Relaxed crystal structures

BaRuO3 (P63/mmc), relaxed in r2SCAN:
{"group": "P6_3/mmc", "cell": {"a": 5.744, "c": 14.124}, "sites": [["Ba", "2b", 0, 0, 0.25], ["Ba", "4f", "1/3", "2/3", 0.0906], ["Ru", "2a", 0, 0, 0], ["Ru", "4f", "1/3", "2/3", 0.6563], ["O", "6h", 0.5148, 0.0296, 0.25], ["O", "12k", 0.1645, 0.329, 0.5801]]}

Ba4Ru6O19 (I23), relaxed in r2SCAN:
{"group": "I23", "cell": {"a": 9.414}, "sites": [["Ba", "8c", 0.1557, 0.1557, 0.1557], ["Ru", "12e", 0.157, 0.5, 0], ["O", "2a", 0, 0, 0], ["O", "12d", 0.3618, 0, 0], ["O", "24f", 0.9875, 0.2942, 0.3512]]}
